Relaxed structures: Au2Ga with Ni on 8 of 16 Au sites and Pb on 2 of 8 Ga sites

The cell and atoms relaxed within their starting symmetry. The learned potential PET-MAD chose the sites of any additives.

The crystal (Au8Ga6Ni8Pb2), relaxed in r2SCAN:
24
Lattice="6.3243 -0.4146 -0.2586 2.751 5.5908 -0.5816 1.2583 -0.7141 10.4679" pbc="T T T"
Ni 2.75 5.355 -0.072
Ga 4.295 0.696 0.329
Ni 2.623 2.579 0.349
Ni 7.039 3.868 0.646
Ni 2.34 -0.037 1.558
Ga 7.114 1.433 1.594
Ni 5.038 2.771 1.561
Ga 3.026 4.266 2.028
Ni 5.153 0.192 2.545
Ga 5.98 4.637 2.943
Au 3.169 1.9 3.121
Ni 1.171 0.409 3.93
Au 6.163 2.181 3.979
Au 8.046 4.634 4.457
Au 4.295 3.925 4.904
Au 2.144 2.268 5.762
Ga 4.489 1.309 5.879
Au 6.466 3.465 6.728
Pb 7.429 -0.162 7.227
Au 5.198 1.267 8.309
Pb 8.991 2.77 8.363
Au 3.182 -0.263 9.37
Ni 7.531 1.077 9.855
Ga 6.013 3.045 9.907
